Relaxed point defects in MgBe3Te4 (Pmn21)

Each is one defect in a periodic cell, named by the atoms that it adds and removes. Nearby atoms may have rearranged, and its site needn't be the most stable one. Unless it was free, the lattice is the bulk crystal's, which may come from another functional.

Mg in place of one Te atom (Be18Mg7Te23, charge -2), relaxed in r2SCAN:
48
Lattice="0 7.1555 -6.8011 8.2838 0 -6.8011 -8.2838 -7.1555 -6.8011" pbc="T T T"
Te 1.921 1.15 -17.942
Te -0.006 -2.418 -17.662
Be -2.077 -1.174 -16.979
Te 2.333 -1.16 -14.591
Te 0.043 2.221 -14.593
Te -0.071 -5.04 -14.53
Te -2.186 -1.029 -14.521
Te 4.222 2.305 -14.24
Mg 0.04 -2.418 -13.678
Be 2.091 1.151 -13.727
Be -4.109 -2.209 -13.575
Be -2.01 1.233 -13.603
Be 3.659 4.588 -13.413
Te 4.162 -2.137 -11.295
Te 1.892 1.108 -11.285
Te -1.94 -6.068 -11.138
Te -4.095 -2.098 -11.113
Te -1.897 1.156 -11.116
Te 4.109 4.945 -11.009
Te 0.01 -2.438 -10.949
Te 0.01 4.754 -10.82
Be 2.074 -1.195 -10.381
Be -0.019 -4.817 -10.238
Mg -4.145 -4.706 -10.208
Be -6.202 -1.144 -10.231
Be -1.96 -1.13 -10.177
Be 0.053 2.339 -10.213
Mg -4.136 2.505 -10.182
Mg 4.072 2.321 -10.123
Be 2.047 6 -10.109
Mg 2.672 -0.644 -8.091
Te -1.862 -1.217 -7.722
Te 5.632 -1.077 -7.732
Te 0.019 2.208 -7.72
Te 2.161 6.054 -7.637
Te -4.107 -4.727 -7.453
Te 4.083 2.572 -7.352
Be -3.914 -2.303 -6.917
Mg -0.257 4.805 -6.869
Be -6.227 -5.961 -6.804
Mg 0.976 -2.385 -6.765
Be -1.989 1.048 -6.832
Be 6.056 1.18 -6.791
Be 2.06 1.26 -6.663
Te -1.922 1.104 -4.318
Te 1.904 1.143 -4.24
Be -2.11 -1.174 -3.416
Be -0.012 2.317 -3.374

Mg in place of one Te atom (Be18Mg7Te23, charge -4), relaxed in r2SCAN:
48
Lattice="0 7.1555 -6.8011 8.2838 0 -6.8011 -8.2838 -7.1555 -6.8011" pbc="T T T"
Te 1.921 1.122 -17.94
Te -0.022 -2.434 -17.709
Be -2.122 -1.205 -17.052
Te 2.368 -1.202 -14.631
Te -2.204 -1.113 -14.567
Te -0.086 2.14 -14.616
Te -0.021 -4.987 -14.546
Te 4.288 2.349 -14.269
Mg 0.113 -2.363 -13.694
Be -4.116 -2.27 -13.603
Be -2.06 1.146 -13.629
Be 1.96 2.373 -13.156
Be 3.041 4.146 -13.122
Te 4.191 -2.137 -11.317
Te -1.945 -6.083 -11.186
Te 1.838 1.045 -11.157
Te -4.089 -2.133 -11.142
Te -1.927 1.13 -11.134
Te 0.006 -2.48 -10.959
Te 4.039 4.897 -11.004
Te -0.019 4.727 -10.822
Be -0.045 -4.859 -10.242
Mg -4.157 -4.74 -10.227
Be 2.099 -1.286 -10.234
Be -6.195 -1.209 -10.203
Be -1.961 -1.156 -10.205
Be 0.039 2.309 -10.156
Mg -4.155 2.526 -10.16
Mg 4.004 2.293 -10.099
Be 2.008 5.967 -10.123
Mg 2.883 -0.978 -7.904
Te 5.794 -0.993 -7.814
Te -1.906 -1.232 -7.749
Te 0.032 2.138 -7.697
Te 2.146 6.018 -7.647
Te -4.119 -4.798 -7.462
Te 4.102 2.52 -7.344
Be -3.968 -2.35 -6.956
Be 6.145 1.209 -6.863
Mg -0.278 4.755 -6.917
Be -6.236 -5.992 -6.803
Mg 0.738 -2.423 -6.825
Be -2.026 1.061 -6.837
Be 2.096 1.087 -6.753
Te -1.944 1.14 -4.344
Te 1.894 1.112 -4.278
Be -2.053 -1.132 -3.423
Be -0.007 2.314 -3.402

Mg in place of one Te atom (Be18Mg7Te23, charge +3, atomic moments summing to 0.3 μB), relaxed in r2SCAN:
48
Lattice="0 7.1555 -6.8011 8.2838 0 -6.8011 -8.2838 -7.1555 -6.8011" pbc="T T T"
Te 1.942 1.173 -17.942
Te 0.011 -2.371 -17.588
Be -2.122 -1.151 -17.048
Mg -0.024 0.366 -15.71
Te -0.028 -4.98 -14.528
Te -2.217 -1.028 -14.511
Te 2.184 -1.025 -14.506
Te 4.231 2.496 -14.19
Be -4.233 -2.345 -13.561
Be 4.194 4.903 -13.555
Mg -0.019 -2.442 -13.478
Be -2.597 1.049 -13.352
Be 2.577 1.051 -13.344
Te -1.943 -5.998 -11.138
Te -4.139 -2.116 -11.129
Te 4.145 -2.101 -11.107
Te -1.924 1.144 -11.085
Te 1.922 1.149 -11.081
Te 4.123 5.042 -11.116
Te 0.005 4.748 -10.783
Te 0.007 -2.349 -10.727
Be -0.005 -4.709 -10.511
Mg -4.19 -4.71 -10.205
Be -6.172 -1.14 -10.247
Be -2.09 -1.127 -10.175
Be 2.105 -1.122 -10.155
Be 0.008 2.375 -10.177
Mg 4.176 2.458 -10.155
Be 2.063 6.036 -10.184
Mg -4.13 2.493 -10.135
Te -2.277 -1.092 -7.726
Te 2.28 -1.115 -7.708
Te 6.083 -1.076 -7.724
Te 0.023 2.158 -7.727
Te 2.234 6.067 -7.721
Te -4.245 -4.638 -7.439
Te 4.139 2.455 -7.401
Be 6.182 1.176 -6.851
Be -6.271 -5.991 -6.847
Be -2.021 1.177 -6.763
Be 2.076 1.173 -6.785
Mg 0.002 4.759 -6.783
Be -4.108 -2.299 -6.712
Mg 0 -2.098 -6.669
Te -1.9 1.143 -4.309
Te 1.896 1.138 -4.329
Be -2.048 -1.109 -3.374
Be 0.004 2.329 -3.38

Mg in place of one Te atom (Be18Mg7Te23, charge -1, atomic moments summing to 0.4 μB), relaxed in r2SCAN:
48
Lattice="0 7.1555 -6.8011 8.2838 0 -6.8011 -8.2838 -7.1555 -6.8011" pbc="T T T"
Te 1.924 1.14 -17.944
Te 0.002 -2.418 -17.656
Be -2.057 -1.163 -16.978
Te 2.328 -1.17 -14.583
Te 0.028 2.193 -14.598
Te -0.058 -5.042 -14.542
Te -2.192 -1.05 -14.52
Te 4.196 2.304 -14.248
Mg 0.04 -2.422 -13.655
Be 2.076 1.13 -13.741
Be -4.122 -2.218 -13.573
Be -2.032 1.213 -13.598
Be 3.697 4.562 -13.39
Te 4.145 -2.121 -11.256
Te 1.892 1.169 -11.297
Te -1.927 -6.055 -11.135
Te -4.096 -2.105 -11.116
Te -1.903 1.141 -11.116
Te 4.119 4.968 -11.012
Te 0.036 -2.414 -10.908
Te 0.001 4.76 -10.804
Be 2.067 -1.092 -10.432
Be 0 -4.814 -10.241
Mg -4.137 -4.711 -10.203
Be -6.198 -1.149 -10.227
Be -1.971 -1.136 -10.159
Be 0.027 2.349 -10.229
Mg 4.09 2.346 -10.152
Mg -4.137 2.483 -10.202
Be 2.049 5.998 -10.118
Mg 2.7 -0.677 -8.069
Te -1.895 -1.21 -7.699
Te 5.675 -1.097 -7.73
Te -0.004 2.204 -7.744
Te 2.161 6.05 -7.649
Te -4.119 -4.737 -7.448
Te 4.117 2.549 -7.382
Be -3.946 -2.313 -6.897
Be -6.227 -5.97 -6.8
Be -2.011 1.053 -6.819
Be 6.101 1.166 -6.788
Mg -0.221 4.804 -6.843
Mg 0.931 -2.48 -6.723
Be 2.046 1.381 -6.704
Te -1.925 1.108 -4.319
Te 1.908 1.135 -4.285
Be -2.112 -1.161 -3.414
Be -0.015 2.317 -3.392

Mg in place of one Te atom (Be18Mg7Te23, charge -3, atomic moments summing to 0.3 μB), relaxed in r2SCAN:
48
Lattice="0 7.1555 -6.8011 8.2838 0 -6.8011 -8.2838 -7.1555 -6.8011" pbc="T T T"
Te 1.923 1.15 -17.932
Te -0.013 -2.398 -17.679
Be -2.103 -1.172 -17.025
Te 2.317 -1.152 -14.568
Te -0.034 2.16 -14.602
Te -0.037 -4.971 -14.532
Te -2.221 -1.081 -14.541
Te 4.199 2.284 -14.23
Be 2.064 1.206 -13.658
Mg 0.035 -2.38 -13.633
Be -4.138 -2.259 -13.594
Be -2.059 1.174 -13.621
Be 3.127 4.208 -13.162
Te 4.196 -2.103 -11.273
Te -1.955 -6.062 -11.174
Te 1.875 1.076 -11.232
Te -4.106 -2.102 -11.121
Te -1.933 1.143 -11.128
Te 4.055 4.941 -11.025
Te 0.003 -2.457 -10.907
Te -0.017 4.756 -10.814
Be 2.093 -1.208 -10.253
Be -0.051 -4.852 -10.24
Mg -4.157 -4.719 -10.22
Be -6.212 -1.149 -10.207
Be -1.971 -1.144 -10.185
Be 0.029 2.334 -10.215
Mg -4.15 2.539 -10.165
Mg 4.041 2.333 -10.12
Be 2.018 5.996 -10.115
Mg 2.844 -0.925 -7.905
Te 5.796 -1.002 -7.793
Te -1.905 -1.223 -7.724
Te 0.021 2.17 -7.734
Te 2.157 6.055 -7.636
Te -4.124 -4.747 -7.45
Te 4.076 2.522 -7.345
Be -3.947 -2.316 -6.894
Mg -0.243 4.788 -6.896
Be -6.24 -5.961 -6.799
Mg 0.74 -2.398 -6.794
Be -2.004 1.063 -6.835
Be 6.124 1.209 -6.847
Be 2.049 1.11 -6.716
Te 1.891 1.139 -4.253
Te -1.924 1.157 -4.345
Be -2.047 -1.109 -3.398
Be -0.002 2.347 -3.385

Be in place of one Te atom (Be19Mg6Te23, charge +2), relaxed in r2SCAN:
48
Lattice="0 7.1555 -6.8011 8.2838 0 -6.8011 -8.2838 -7.1555 -6.8011" pbc="T T T"
Te 1.876 1.099 -17.941
Te -0.037 -2.448 -17.583
Be -2.087 -1.153 -16.983
Te 2.257 -1.123 -14.551
Te -0.092 -5.057 -14.525
Te -2.188 -1.027 -14.53
Te 0.03 2.328 -14.523
Te 4.068 2.415 -14.242
Be 2.01 1.158 -13.67
Mg 0.005 -2.444 -13.631
Be -2.072 1.29 -13.603
Be -4.154 -1.85 -13.476
Be 4.02 4.685 -13.45
Te 4.13 -2.183 -11.198
Te 1.86 1.137 -11.188
Te -1.926 -6.064 -11.104
Te -4.149 -2.132 -11.119
Te -1.946 1.127 -11.147
Te 4.08 4.992 -11.046
Te -0.011 4.733 -10.891
Te -0.028 -2.441 -10.838
Be 1.988 -1.193 -10.831
Be -0.047 2.321 -10.262
Be 0.006 -4.858 -10.183
Mg -4.161 -4.751 -10.214
Be -6.25 -1.163 -10.203
Be -2.06 -1.112 -10.185
Mg -4.19 2.395 -10.212
Mg 4.106 2.354 -10.225
Be 1.99 5.971 -10.147
Te -0.048 2.056 -7.786
Te 5.888 -1.211 -7.748
Te -2.081 -1.13 -7.72
Te 2.123 6.03 -7.695
Te -4.188 -4.725 -7.455
Be 3.48 -0.377 -7.402
Te 4.011 2.085 -7.443
Be -4.072 -2.326 -6.878
Mg 0.541 -2.086 -6.896
Be -6.268 -5.975 -6.785
Be -2.134 1.13 -6.816
Be 1.87 1.136 -6.658
Be 6.206 1.051 -6.734
Mg -0.025 4.608 -6.708
Te -1.95 1.097 -4.345
Te 1.848 1.095 -4.271
Be -2.089 -1.169 -3.5
Be -0.076 2.297 -3.368

Be in place of one Te atom (Be19Mg6Te23, charge +4), loosely relaxed in r2SCAN:
48
Lattice="0 7.1555 -6.8011 8.2838 0 -6.8011 -8.2838 -7.1555 -6.8011" pbc="T T T"
Te 1.859 1.065 -17.996
Te -0.043 -2.449 -17.655
Be -2.013 -1.202 -16.963
Te -0.005 -5.045 -14.564
Te -2.289 -1.177 -14.564
Te 2.187 -1.167 -14.577
Te -0.036 2.056 -14.64
Te 4.106 2.321 -14.343
Be -2.142 1.106 -13.654
Be 2.029 1.106 -13.696
Mg -0.045 -2.441 -13.614
Be -4.208 -2.293 -13.6
Be 4.493 4.442 -13.491
Te 4.035 5.146 -11.251
Te 4.078 -2.158 -11.213
Te -4.2 -2.139 -11.186
Te -1.948 1.092 -11.197
Te 1.857 1.21 -11.241
Te -1.961 -6.059 -11.104
Be 1.957 -1.134 -10.9
Te -0.042 -2.401 -10.82
Te -0.108 4.731 -10.818
Be -2.131 -1.138 -10.269
Be -0.078 2.295 -10.269
Mg -4.195 2.388 -10.321
Be 0.114 -4.772 -10.247
Be -6.272 -1.179 -10.23
Mg 4.11 2.298 -10.216
Be 1.877 6.01 -10.201
Mg -4.204 -4.658 -10.145
Te 5.938 -1.164 -7.777
Te -2.29 -1.11 -7.82
Te -0.049 2.03 -7.811
Te 2.157 5.973 -7.78
Te -4.18 -4.778 -7.435
Te 4.091 2.267 -7.41
Be -4.181 -2.356 -6.888
Be -6.223 -6.055 -6.831
Be -2.126 1.094 -6.835
Be 6.328 1.173 -6.811
Mg -0.03 4.643 -6.798
Mg -0.407 -2.67 -6.721
Be 1.913 1.603 -6.595
Be 4.731 -0.023 -5.815
Te -1.946 1.124 -4.381
Te 1.844 1.146 -4.28
Be -2.176 -1.123 -3.557
Be -0.096 2.342 -3.393

Be in place of one Te atom (Be19Mg6Te23, charge -2), loosely relaxed in r2SCAN:
48
Lattice="0 7.1555 -6.8011 8.2838 0 -6.8011 -8.2838 -7.1555 -6.8011" pbc="T T T"
Te 1.902 1.134 -17.926
Te -0.042 -2.434 -17.686
Be -2.109 -1.197 -16.98
Te 2.273 -1.169 -14.564
Te -0.067 -5.032 -14.542
Te -2.229 -1.055 -14.51
Te 0.046 2.26 -14.515
Te 4.152 2.329 -14.207
Mg 0.003 -2.423 -13.586
Be -4.183 -2.249 -13.568
Be 2.052 1.12 -13.627
Be -2.037 1.228 -13.593
Be 3.658 4.688 -13.469
Te 4.138 -2.158 -11.234
Te 1.878 1.059 -11.171
Te -1.939 -6.076 -11.118
Te -4.131 -2.122 -11.104
Te -1.928 1.127 -11.117
Te 4.087 4.92 -11.02
Te 0.013 4.744 -10.902
Te 0.046 -2.43 -10.833
Mg -4.185 -4.75 -10.22
Be -0.023 -4.83 -10.173
Be -6.239 -1.159 -10.221
Be -1.995 -1.153 -10.166
Be 0.018 2.337 -10.226
Mg -4.151 2.472 -10.158
Mg 4.07 2.302 -10.108
Be 2.02 5.981 -10.13
Be 2.161 -1.163 -9.944
Be 2.843 -0.89 -7.915
Te 5.502 -1.01 -7.8
Te -1.955 -1.201 -7.71
Te 0.011 2.149 -7.746
Te 2.089 6.026 -7.646
Te -4.147 -4.744 -7.45
Te 4.084 2.528 -7.359
Mg 0.982 -2.094 -7.05
Be -3.996 -2.32 -6.868
Be 2.143 0.895 -6.883
Mg -0.353 4.766 -6.905
Be -6.255 -5.989 -6.795
Be -2.047 1.08 -6.841
Be 6.075 1.196 -6.788
Te -1.94 1.099 -4.336
Te 1.893 1.086 -4.325
Be -2.097 -1.198 -3.468
Be -0.011 2.288 -3.419

Be in place of one Te atom (Be19Mg6Te23, charge -4), loosely relaxed in r2SCAN:
48
Lattice="0 7.1555 -6.8011 8.2838 0 -6.8011 -8.2838 -7.1555 -6.8011" pbc="T T T"
Te 1.897 1.089 -17.905
Te -0.01 -2.449 -17.605
Be -2.097 -1.202 -16.929
Te -0.003 -4.91 -14.458
Te -2.18 -1.152 -14.473
Te 2.183 -1.168 -14.498
Te -0.016 2.072 -14.498
Te 4.123 2.44 -14.194
Be -4.133 -2.302 -13.559
Be 2.031 1.128 -13.587
Be -2.064 1.14 -13.542
Be 4.132 4.861 -13.534
Mg 0.03 -2.305 -12.981
Te -1.896 -6.13 -11.089
Te -4.162 -2.136 -11.13
Te 4.139 -2.124 -11.115
Te -1.927 1.118 -11.083
Te 1.876 1.077 -11.131
Te 4.122 4.937 -11.055
Te 0.031 4.734 -10.939
Be -0.041 -2.621 -10.735
Be 1.53 -1.375 -10.505
Be -1.56 -1.298 -10.402
Be -0.006 -4.646 -10.255
Be 0.001 2.382 -10.251
Mg -4.038 -4.687 -10.182
Be -6.207 -1.181 -10.181
Mg -4.175 2.449 -10.199
Be 2.004 5.952 -10.178
Mg 4.095 2.315 -10.15
Mg 0.019 -2.421 -8.46
Te -2.25 -1.052 -7.677
Te 6.091 -1.113 -7.712
Te 0.006 2.135 -7.718
Te 2.227 6.049 -7.703
Te 2.279 -1.08 -7.602
Te -4.127 -4.728 -7.407
Te 4.14 2.425 -7.382
Be -6.225 -5.968 -6.757
Be -4.111 -2.278 -6.757
Mg 0.01 4.72 -6.777
Be -2.097 1.138 -6.745
Be 2.075 1.123 -6.708
Be 6.231 1.15 -6.743
Te -1.892 1.103 -4.26
Te 1.953 1.134 -4.236
Be -1.999 -1.243 -3.428
Be 0.017 2.309 -3.308

Be in place of one Te atom (Be19Mg6Te23, charge +1, atomic moments summing to 0.5 μB), relaxed in r2SCAN:
48
Lattice="0 7.1555 -6.8011 8.2838 0 -6.8011 -8.2838 -7.1555 -6.8011" pbc="T T T"
Te 1.893 1.112 -17.929
Te -0.026 -2.441 -17.623
Be -2.065 -1.147 -16.976
Te 2.255 -1.125 -14.555
Te -0.095 -5.035 -14.514
Te -2.204 -1.08 -14.514
Te 0.015 2.3 -14.509
Te 4.057 2.451 -14.231
Be 2.011 1.146 -13.647
Be -2.085 1.246 -13.586
Mg 0.03 -2.423 -13.544
Be -4.183 -2.089 -13.536
Be 4.009 4.757 -13.432
Te 4.146 -2.157 -11.194
Te 1.884 1.119 -11.18
Te -1.917 -6.049 -11.109
Te -4.132 -2.147 -11.131
Te -1.936 1.123 -11.128
Te 4.097 5.015 -11.039
Te 0.021 4.733 -10.935
Te 0.083 -2.39 -10.756
Be -0.007 2.324 -10.269
Mg -4.153 -4.75 -10.2
Be 0.011 -4.822 -10.172
Be -6.234 -1.163 -10.212
Be -2.016 -1.138 -10.182
Be 2.17 -1.088 -10.197
Mg -4.166 2.429 -10.208
Mg 4.097 2.379 -10.228
Be 1.997 5.971 -10.139
Be 3.044 -0.623 -8.007
Te 5.791 -1.151 -7.795
Te -0.027 2.061 -7.781
Te -2.095 -1.125 -7.715
Te 2.116 6.021 -7.682
Te 3.998 2.139 -7.463
Te -4.182 -4.731 -7.442
Mg 0.591 -2.064 -6.997
Be -4.085 -2.319 -6.857
Be -6.271 -5.982 -6.779
Be -2.124 1.144 -6.818
Be 6.149 1.082 -6.759
Mg -0.118 4.65 -6.773
Be 1.93 1.115 -6.656
Te -1.948 1.106 -4.346
Te 1.864 1.098 -4.266
Be -2.059 -1.194 -3.525
Be -0.065 2.307 -3.373

Be in place of one Te atom (Be19Mg6Te23, charge +3, atomic moments summing to 0.4 μB), loosely relaxed in r2SCAN:
48
Lattice="0 7.1555 -6.8011 8.2838 0 -6.8011 -8.2838 -7.1555 -6.8011" pbc="T T T"
Te 1.825 1.077 -17.984
Te -0.052 -2.459 -17.661
Be -2.062 -1.206 -16.993
Te -0.004 -5.035 -14.571
Te -2.266 -1.101 -14.567
Te 2.187 -1.135 -14.583
Te -0.038 2.122 -14.632
Te 4.136 2.401 -14.298
Be 2.043 1.147 -13.706
Mg -0.053 -2.427 -13.648
Be -4.17 -2.248 -13.602
Be -2.125 1.158 -13.626
Be 4.416 4.588 -13.44
Te -2.052 -6.109 -11.199
Te 4.076 -2.174 -11.203
Te -4.199 -2.135 -11.176
Te -1.959 1.113 -11.16
Te 1.859 1.16 -11.247
Te 4.053 5.031 -11.123
Be 1.941 -1.177 -10.888
Te -0.077 -2.427 -10.848
Te -0.08 4.707 -10.768
Be -0.001 -4.816 -10.272
Be -2.135 -1.132 -10.263
Mg 4.119 2.319 -10.276
Mg -4.224 2.383 -10.275
Be -6.284 -1.181 -10.243
Be -0.047 2.256 -10.214
Be 1.94 6.004 -10.157
Mg -4.184 -4.669 -10.143
Te -2.286 -1.099 -7.806
Te 5.957 -1.14 -7.77
Te 0.102 1.928 -7.768
Te 2.153 5.985 -7.73
Te 4.168 2.435 -7.486
Te -4.183 -4.756 -7.425
Be -4.188 -2.338 -6.882
Be 6.269 1.188 -6.862
Be -6.238 -6.037 -6.823
Be -2.057 1.113 -6.832
Mg -0.008 4.562 -6.807
Mg -0.368 -2.608 -6.677
Be 2.189 1.264 -6.633
Be 4.269 0.043 -6.102
Te -1.925 1.09 -4.375
Te 1.889 1.122 -4.267
Be -2.17 -1.148 -3.502
Be -0.071 2.326 -3.405

Be in place of one Te atom (Be19Mg6Te23, charge -1, atomic moments summing to 0.5 μB), relaxed in r2SCAN:
48
Lattice="0 7.1555 -6.8011 8.2838 0 -6.8011 -8.2838 -7.1555 -6.8011" pbc="T T T"
Te 1.901 1.128 -17.928
Te -0.027 -2.439 -17.676
Be -2.075 -1.174 -16.975
Te 2.269 -1.17 -14.555
Te -0.058 -5.032 -14.55
Te -2.225 -1.077 -14.507
Te 0.032 2.244 -14.515
Te 4.139 2.322 -14.216
Mg 0.01 -2.426 -13.556
Be -4.189 -2.264 -13.569
Be 2.041 1.108 -13.648
Be -2.065 1.211 -13.589
Be 3.704 4.626 -13.416
Te 4.112 -2.127 -11.185
Te 1.877 1.13 -11.188
Te -1.925 -6.053 -11.12
Te -4.131 -2.137 -11.105
Te -1.945 1.123 -11.119
Te 4.104 4.953 -11.015
Te -0.004 4.749 -10.891
Te 0.073 -2.389 -10.785
Mg -4.194 -4.765 -10.224
Be -0.002 -4.813 -10.173
Be -6.231 -1.163 -10.216
Be -2.008 -1.154 -10.152
Be -0.016 2.348 -10.248
Mg -4.162 2.466 -10.178
Mg 4.101 2.34 -10.146
Be 2.019 5.985 -10.142
Be 2.147 -1.003 -9.993
Be 2.872 -0.982 -7.882
Te 5.567 -1.054 -7.782
Te -0.006 2.14 -7.779
Te -1.985 -1.207 -7.688
Te 2.105 6.028 -7.663
Te -4.156 -4.744 -7.448
Te 4.099 2.493 -7.394
Be 2.098 0.996 -6.993
Mg 0.887 -2.206 -6.937
Mg -0.284 4.756 -6.867
Be -6.253 -5.989 -6.792
Be -4.031 -2.323 -6.842
Be -2.056 1.072 -6.836
Be 6.102 1.176 -6.791
Te 1.892 1.062 -4.403
Te -1.936 1.104 -4.345
Be -2.101 -1.179 -3.465
Be -0.002 2.279 -3.438

Be in place of one Te atom (Be19Mg6Te23, charge -3, atomic moments summing to 0.4 μB), loosely relaxed in r2SCAN:
48
Lattice="0 7.1555 -6.8011 8.2838 0 -6.8011 -8.2838 -7.1555 -6.8011" pbc="T T T"
Te 1.918 1.149 -17.883
Te 0.078 -2.468 -17.582
Be -2.043 -1.278 -16.929
Te 2.283 -1.161 -14.503
Te -2.124 -1.143 -14.479
Te 0.015 2.117 -14.511
Te 0.032 -4.957 -14.444
Te 4.156 2.419 -14.178
Be 2.061 1.135 -13.611
Be -2.044 1.16 -13.56
Be -4.042 -2.309 -13.532
Be 4.153 4.828 -13.492
Mg 0.111 -2.375 -13.183
Te 1.769 1.005 -11.168
Te -1.92 -6.2 -11.091
Te -4.032 -2.092 -11.077
Te 4.241 -2.1 -11.118
Te -1.939 1.206 -11.079
Te 4.167 4.845 -11.009
Be 0.362 -1.002 -10.929
Te 0.115 4.76 -10.923
Be -0.507 -2.734 -10.848
Mg -4.016 -4.693 -10.176
Be -0.1 -4.743 -10.225
Be -6.157 -1.138 -10.162
Be -1.789 -1.109 -10.165
Be 0.018 2.446 -10.238
Mg -4.168 2.539 -10.167
Mg 4.064 2.169 -10.11
Be 2.091 5.939 -10.141
Mg 0.118 -2.378 -8.518
Te 6.12 -1.152 -7.704
Te -2.179 -1.056 -7.671
Te 0.047 2.136 -7.704
Te 2.311 6.035 -7.655
Te 2.342 -1.097 -7.602
Te -4.097 -4.727 -7.409
Te 4.174 2.41 -7.347
Mg 0.062 4.721 -6.766
Be -6.173 -5.986 -6.739
Be -4.024 -2.304 -6.723
Be 2.088 1.083 -6.689
Be 6.244 1.102 -6.746
Be -2.043 1.158 -6.733
Te -1.855 1.099 -4.247
Te 1.996 1.12 -4.219
Be -1.926 -1.265 -3.433
Be 0.066 2.295 -3.302

One Be vacancy (Be35Mg12Te48, charge -2), relaxed in r2SCAN:
95
Lattice="8.2838 7.1555 -6.8011 -8.2838 7.1555 -6.8011 0 14.3109 6.8011" pbc="T T T"
Te -0.002 11.869 -10.83
Te 0.007 18.997 -10.838
Be -2.064 13.161 -10.214
Be 2.049 13.228 -10.175
Be 0.044 16.561 -10.178
Te 0.034 9.301 -7.735
Te 2.222 13.211 -7.698
Te -2.2 13.275 -7.736
Te 0 16.487 -7.698
Te -2.224 20.366 -7.74
Te 2.227 20.366 -7.738
Te -0.006 23.626 -7.721
Te 4.106 9.61 -7.428
Te -4.065 9.653 -7.385
Be 6.2 8.363 -6.856
Be 2.081 8.327 -6.802
Be -2.083 8.39 -6.822
Mg -0.016 11.893 -6.803
Be -4.064 11.993 -6.831
Be 4.137 12.013 -6.794
Be -2.064 15.511 -6.784
Be 2.076 15.48 -6.793
Mg 0.001 19.072 -6.779
Be -2.075 22.635 -6.793
Be 2.084 22.639 -6.805
Mg 0.089 26.274 -6.816
Te -6.417 8.239 -4.365
Te -4.159 5.034 -4.342
Te 4.136 4.992 -4.327
Te 1.91 8.25 -4.326
Te -1.927 8.269 -4.328
Te 6.365 8.266 -4.349
Te -4.135 12.162 -4.334
Te 4.145 12.159 -4.317
Te -6.373 15.413 -4.33
Te -1.921 15.417 -4.312
Te 1.914 15.414 -4.317
Te 6.365 15.407 -4.333
Te -4.127 19.323 -4.346
Te 4.131 19.312 -4.336
Te -1.93 22.581 -4.328
Te 1.916 22.576 -4.332
Te -0.012 4.707 -4.034
Te -0.002 11.854 -4.027
Te 0.002 19.023 -4.016
Be -2.073 5.996 -3.407
Be 2.057 5.975 -3.39
Be -0.013 9.439 -3.4
Mg -4.239 9.518 -3.447
Mg 4.15 9.548 -3.394
Be -6.221 13.134 -3.416
Be -2.075 13.135 -3.4
Be 2.06 13.142 -3.395
Be 6.246 13.131 -3.41
Be -0.002 16.613 -3.383
Mg -4.153 16.741 -3.379
Mg 4.144 16.721 -3.379
Be -2.065 20.319 -3.387
Be 2.064 20.31 -3.395
Be -0.007 23.784 -3.404
Mg 4.148 23.914 -3.394
Mg -4.162 23.87 -3.282
Te -0.055 2.091 -0.961
Te -6.028 20.385 -0.963
Te -2.217 6.042 -0.923
Te 2.234 6.021 -0.919
Te 0.001 9.285 -0.929
Te -2.222 13.186 -0.934
Te 2.224 13.209 -0.926
Te -0.007 16.453 -0.916
Te -2.231 20.384 -0.929
Te 2.228 20.358 -0.927
Te 6.058 20.353 -0.925
Te -4.143 9.599 -0.641
Te 4.136 9.606 -0.625
Te -4.125 16.742 -0.622
Te 4.136 16.755 -0.617
Mg 0.001 4.621 -0.032
Be -2.091 8.309 -0.007
Be 2.078 8.289 -0.003
Mg 0.003 11.879 0.012
Be -4.146 11.996 -0.008
Be 4.147 12.011 -0.001
Be -2.093 15.451 0.002
Be 2.074 15.476 0.041
Mg -0.02 19.067 0.01
Be -4.19 19.182 -0.046
Be 4.151 19.166 0.005
Te -1.939 15.393 2.456
Te 1.901 15.407 2.489
Te -0.017 11.85 2.761
Be -0.009 9.458 3.408
Be -2.071 13.137 3.412
Be -0.057 16.608 3.447
Be 2.072 13.109 3.453
